Relaxed structures: P-6m2 WN(0001) on Pnma YScO3(110)

8 cells of WN(0001) on 1 of YScO3(110), with [1-210] along [001]; the film is strained by −1.2% and −4.8% in the plane and +2.3% along its normal. The learned potential PET-MAD placed the film on the substrate, for up to three pairs of terminations. DFT then relaxed up to 6 Å on each side of the interface, with the rest of the substrate held and the rest of the film rigid, and the same atoms of each slab alone.

The strained slab of P-6m2 WN(0001) alone (32 N and 32 W atoms), relaxed in r2SCAN+rVV10:
64
Lattice="5.4169 0 0 0 9.7409 0 0 0 23.04" pbc="T T F"
W 0.593 1.149 6.526
W 3.302 1.149 6.526
W 1.948 3.584 6.526
W 4.656 3.584 6.526
W 0.593 6.02 6.526
W 3.302 6.02 6.526
W 1.948 8.455 6.526
W 4.656 8.455 6.526
N 1.947 2.006 7.992
N 4.656 2.006 7.991
N 0.593 4.441 7.992
N 3.302 4.441 7.992
N 1.947 6.876 7.992
N 4.656 6.876 7.992
N 0.593 9.311 7.992
N 3.302 9.311 7.992
W 0.593 1.196 9.443
W 3.301 1.196 9.443
W 1.947 3.631 9.443
W 4.656 3.631 9.443
W 0.593 6.066 9.442
W 3.301 6.066 9.443
W 1.947 8.501 9.443
W 4.656 8.501 9.442
N 1.947 2.01 10.922
N 4.655 2.01 10.922
N 0.593 4.445 10.922
N 3.301 4.445 10.922
N 1.947 6.881 10.922
N 4.655 6.881 10.922
N 0.593 9.316 10.922
N 3.301 9.316 10.922
W 0.593 1.181 12.377
W 3.301 1.181 12.377
W 1.947 3.616 12.377
W 4.655 3.616 12.377
W 0.593 6.051 12.377
W 3.301 6.051 12.377
W 1.947 8.487 12.377
W 4.655 8.487 12.377
N 1.948 2.012 13.783
N 4.656 2.012 13.783
N 0.594 4.447 13.783
N 3.302 4.447 13.783
N 1.948 6.882 13.783
N 4.656 6.882 13.783
N 0.594 9.318 13.783
N 3.302 9.318 13.783
W 0.596 1.211 15.306
W 3.305 1.211 15.306
W 1.95 3.646 15.306
W 4.659 3.646 15.306
W 0.596 6.081 15.306
W 3.305 6.081 15.306
W 1.95 8.516 15.306
W 4.659 8.516 15.306
N 1.948 2.05 16.473
N 4.657 2.05 16.473
N 0.594 4.485 16.473
N 3.302 4.485 16.473
N 1.948 6.92 16.473
N 4.657 6.92 16.473
N 0.594 9.355 16.473
N 3.302 9.355 16.473

The interface (32 N, 48 O, 16 Sc, 32 W and 16 Y atoms), relaxed in r2SCAN+rVV10:
144
Lattice="5.4169 0 0 0 9.7409 0 0 0 44.8" pbc="T T F"
O 0.704 5.636 7.195
O 3.444 7.277 7.727
Y 2.659 5.24 7.761
O 3.901 3.228 7.906
Sc 5.254 6.801 8.445
Sc 2.573 2.067 8.724
O 1.339 0.5 8.944
O 1.793 3.787 9.415
Y 2.679 8.495 9.426
O 4.268 5.472 9.678
Y 5.088 3.46 9.84
O 1.553 6.61 9.78
O 4.783 8.318 9.941
O 3.813 1.438 10.148
Sc 0.12 0.326 10.703
Sc 2.597 5.182 10.878
O 1.699 8.982 11.438
O 0.749 2.133 11.594
Y 0.076 7.031 11.672
O 3.719 3.709 11.884
O 1.009 5.007 12.114
O 3.377 6.596 12.221
Y 2.847 1.656 12.255
O 4.395 9.485 12.505
Sc 0 3.511 13.113
Sc 2.708 8.382 13.113
O 1.025 7.305 13.693
O 2.006 0.429 14.006
Y 2.606 5.322 13.975
O 4.392 2.051 14.223
O 1.683 3.296 14.317
O 4.715 4.917 14.534
Y 5.314 0.025 14.565
O 3.734 7.782 14.847
Sc 2.708 1.835 15.427
Sc 0 6.705 15.427
O 1.683 5.629 16.007
Y 0.102 3.646 16.289
O 0.702 8.494 16.32
O 3.734 0.374 16.537
O 1.025 1.619 16.631
O 3.41 3.241 16.848
Y 2.811 8.089 16.878
O 4.392 6.106 17.161
Sc 0 0.159 17.741
Sc 2.708 5.029 17.741
O 1.025 3.952 18.321
Y 2.606 1.969 18.603
O 2.006 6.817 18.634
O 4.392 8.439 18.851
O 1.683 9.684 18.945
O 4.715 1.565 19.162
Y 5.314 6.413 19.192
O 3.734 4.43 19.475
Sc 0 3.353 20.055
Sc 2.708 8.223 20.055
O 1.693 2.307 20.693
O 0.702 5.133 20.921
Y 0.134 0.341 20.989
O 3.694 6.74 21.215
O 1.02 7.999 21.241
O 3.408 9.634 21.456
Y 2.781 4.661 21.575
O 4.399 2.816 21.806
Sc 0.026 6.505 22.28
Sc 2.773 1.641 22.507
O 1.075 0.669 23.056
Y 2.663 8.187 23.069
O 2.073 3.421 23.413
O 1.706 6.136 23.43
O 4.445 5.05 23.615
O 4.756 8.019 23.645
Y 5.366 2.977 23.824
O 4.019 1.207 24.039
Sc 2.753 4.819 24.848
Sc 5.372 9.71 24.794
O 1.648 8.462 24.922
Y 0.031 6.576 25.185
O 3.262 6.589 25.722
O 1.051 4.61 26.162
W 2.26 8.393 26.697
W 4.907 3.633 27.46
W 0.963 1.125 27.701
W 3.546 1.062 27.685
W 2.252 3.642 27.689
W 3.59 6.223 27.721
W 5.066 8.547 27.759
W 0.924 6.054 27.855
N 2.286 2.063 29.142
N 4.967 2.088 29.095
N 3.662 4.482 29.077
N 4.969 6.934 29.206
N 0.944 4.451 29.256
N 2.301 6.904 29.32
N 0.921 9.39 29.302
N 3.654 9.408 29.269
W 3.672 1.248 30.622
W 0.901 1.276 30.598
W 4.963 3.644 30.564
W 2.324 3.703 30.614
W 3.651 6.051 30.65
W 2.293 8.572 30.586
W 4.991 8.577 30.649
W 0.945 6.086 30.671
N 2.288 2.071 32.087
N 5 2.072 32.098
N 0.932 4.489 32.111
N 3.647 4.491 32.126
N 2.301 6.939 32.113
N 5 6.934 32.08
N 0.935 9.39 32.089
N 3.639 9.378 32.092
W 0.94 1.228 33.553
W 3.649 1.228 33.553
W 2.295 3.663 33.553
W 5.003 3.663 33.553
W 0.94 6.099 33.553
W 3.649 6.099 33.553
W 2.295 8.534 33.553
W 5.003 8.534 33.553
N 2.295 2.059 34.958
N 5.004 2.059 34.958
N 0.941 4.495 34.958
N 3.65 4.495 34.958
N 2.295 6.93 34.958
N 5.004 6.93 34.958
N 0.941 9.365 34.958
N 3.65 9.365 34.958
W 0.944 1.258 36.481
W 3.652 1.258 36.481
W 2.298 3.693 36.481
W 5.007 3.693 36.481
W 0.944 6.128 36.481
W 3.652 6.128 36.481
W 2.298 8.564 36.481
W 5.007 8.564 36.481
N 2.296 2.097 37.648
N 5.004 2.097 37.648
N 0.942 4.532 37.648
N 3.65 4.532 37.648
N 2.296 6.968 37.648
N 5.004 6.968 37.648
N 0.942 9.403 37.648
N 3.65 9.403 37.648

The interface (32 N, 48 O, 16 Sc, 32 W and 16 Y atoms), relaxed in r2SCAN+rVV10:
144
Lattice="5.4169 0 0 0 9.7409 0 0 0 44.8" pbc="T T F"
Y 5.351 0.507 7.231
O 0.87 8.279 7.318
O 3.27 0.289 7.398
O 4.695 2.626 7.732
Sc 2.883 2.087 8.399
Sc 0.089 6.872 8.428
O 1.099 0.922 8.988
Y 2.494 8.783 9.106
O 2.053 3.748 9.184
O 4.571 5.413 9.512
O 1.664 6.723 9.563
O 4.662 8.279 9.624
Y 5.416 3.352 9.717
O 3.737 1.365 10.055
Sc 2.766 5.18 10.486
Sc 0 0.304 10.703
O 1.646 8.969 11.204
O 0.691 2.084 11.528
Y 0.113 6.918 11.489
O 3.753 3.736 11.706
O 1.099 4.944 11.816
O 3.413 6.603 12.012
Y 2.809 1.744 12.078
O 4.366 9.477 12.349
Sc 0 3.511 12.906
Sc 2.708 8.382 12.906
O 1.025 7.305 13.487
O 2.006 0.429 13.8
Y 2.606 5.322 13.769
O 4.392 2.051 14.016
O 1.683 3.296 14.11
O 4.715 4.917 14.327
Y 5.314 0.025 14.358
O 3.734 7.782 14.64
Sc 2.708 1.835 15.22
Sc 0 6.705 15.22
O 1.683 5.629 15.801
Y 0.102 3.646 16.083
O 0.702 8.494 16.113
O 3.734 0.374 16.33
O 1.025 1.619 16.424
O 3.41 3.241 16.641
Y 2.811 8.089 16.672
O 4.392 6.106 16.954
Sc 0 0.159 17.534
Sc 2.708 5.029 17.534
O 1.025 3.952 18.115
Y 2.606 1.969 18.397
O 2.006 6.817 18.427
O 4.392 8.439 18.644
O 1.683 9.684 18.738
O 4.715 1.565 18.955
Y 5.314 6.413 18.986
O 3.734 4.43 19.268
Sc 0 3.353 19.848
Sc 2.708 8.223 19.848
O 1.65 2.253 20.42
Y 0.096 0.253 20.674
O 0.705 5.126 20.746
O 3.811 6.796 20.947
O 1.047 7.99 21.049
O 3.39 9.655 21.214
Y 2.825 4.807 21.295
O 4.341 2.745 21.54
Sc 2.694 1.679 22.089
Sc 0.065 6.53 22.275
O 1.011 0.612 22.7
Y 2.716 8.368 23.002
O 1.975 3.481 23.131
O 4.37 5.004 23.181
O 1.895 6.286 23.209
Y 5.224 2.925 23.608
O 4.763 7.954 23.562
O 3.801 0.989 23.771
Sc 2.825 4.884 24.369
Sc 0.138 9.611 24.378
O 1.964 9.037 24.973
O 0.618 1.692 25.264
O 3.676 3.357 25.265
Y 2.692 1.368 25.65
N 1.255 0.388 27.646
N 3.941 0.379 27.598
N 1.243 5.234 27.599
N 3.94 5.231 27.606
N 2.593 7.692 27.621
N 5.301 7.69 27.603
N 2.586 2.79 27.655
N 5.3 2.788 27.663
W 2.593 4.405 28.814
W 5.3 4.407 28.787
W 1.239 6.848 28.772
W 3.947 6.846 28.77
W 2.593 9.275 28.835
W 5.304 9.287 28.798
W 1.229 1.975 28.866
W 3.952 1.977 28.856
N 1.235 0.345 30.331
N 3.952 0.345 30.314
N 2.592 2.793 30.334
N 5.298 2.798 30.346
N 1.236 5.226 30.306
N 3.949 5.227 30.31
N 2.592 7.647 30.307
N 5.301 7.652 30.297
W 2.591 4.418 31.745
W 5.301 4.42 31.746
W 1.234 6.849 31.734
W 3.948 6.851 31.735
W 5.298 9.271 31.745
W 1.237 1.98 31.765
W 3.944 1.976 31.761
W 2.596 9.276 31.751
N 1.238 0.371 33.207
N 3.946 0.371 33.207
N 2.592 2.807 33.207
N 5.3 2.807 33.207
N 1.238 5.242 33.207
N 3.946 5.242 33.207
N 2.592 7.677 33.207
N 5.3 7.677 33.207
W 1.241 1.988 34.684
W 3.949 1.988 34.684
W 2.595 4.423 34.684
W 5.304 4.423 34.684
W 1.241 6.858 34.684
W 3.949 6.858 34.684
W 2.595 9.293 34.684
W 5.304 9.293 34.684
N 1.241 0.375 36.104
N 3.95 0.375 36.104
N 2.595 2.81 36.104
N 5.304 2.81 36.104
N 1.241 5.245 36.104
N 3.95 5.245 36.104
N 2.595 7.68 36.104
N 5.304 7.68 36.104
W 1.243 1.976 37.559
W 3.951 1.976 37.559
W 2.597 4.412 37.559
W 5.306 4.412 37.559
W 1.243 6.847 37.559
W 3.951 6.847 37.559
W 2.597 9.282 37.559
W 5.306 9.282 37.559

The strained slab of P-6m2 WN(0001) alone (32 N and 32 W atoms), relaxed in r2SCAN+rVV10:
64
Lattice="5.4169 0 0 0 9.7409 0 0 0 23.04" pbc="T T F"
N 1.226 0.333 6.551
N 3.934 0.333 6.551
N 2.58 2.768 6.551
N 5.289 2.768 6.551
N 1.226 5.203 6.551
N 3.934 5.203 6.551
N 2.58 7.638 6.551
N 5.289 7.638 6.551
W 1.226 1.937 7.716
W 3.934 1.937 7.716
W 2.58 4.372 7.717
W 5.289 4.372 7.716
W 1.226 6.807 7.717
W 3.934 6.807 7.716
W 2.58 9.242 7.717
W 5.289 9.242 7.716
N 1.226 0.311 9.241
N 3.934 0.311 9.241
N 2.58 2.747 9.241
N 5.289 2.747 9.241
N 1.226 5.182 9.241
N 3.934 5.182 9.241
N 2.58 7.617 9.241
N 5.289 7.617 9.241
W 1.226 1.936 10.662
W 3.934 1.936 10.662
W 2.58 4.371 10.662
W 5.289 4.371 10.662
W 1.226 6.806 10.662
W 3.934 6.806 10.662
W 2.58 9.241 10.662
W 5.289 9.241 10.662
N 1.226 0.328 12.121
N 3.935 0.328 12.121
N 2.58 2.763 12.121
N 5.289 2.763 12.121
N 1.226 5.199 12.121
N 3.935 5.199 12.121
N 2.58 7.634 12.121
N 5.289 7.634 12.121
W 1.229 1.944 13.598
W 3.938 1.944 13.598
W 2.583 4.38 13.598
W 5.292 4.38 13.598
W 1.229 6.815 13.598
W 3.938 6.815 13.598
W 2.583 9.25 13.598
W 5.292 9.25 13.598
N 1.229 0.332 15.019
N 3.938 0.332 15.019
N 2.584 2.767 15.019
N 5.292 2.767 15.019
N 1.229 5.202 15.019
N 3.938 5.202 15.019
N 2.584 7.637 15.019
N 5.292 7.637 15.019
W 1.231 1.933 16.473
W 3.94 1.933 16.473
W 2.586 4.369 16.473
W 5.294 4.369 16.473
W 1.231 6.804 16.473
W 3.94 6.804 16.473
W 2.586 9.239 16.473
W 5.294 9.239 16.473
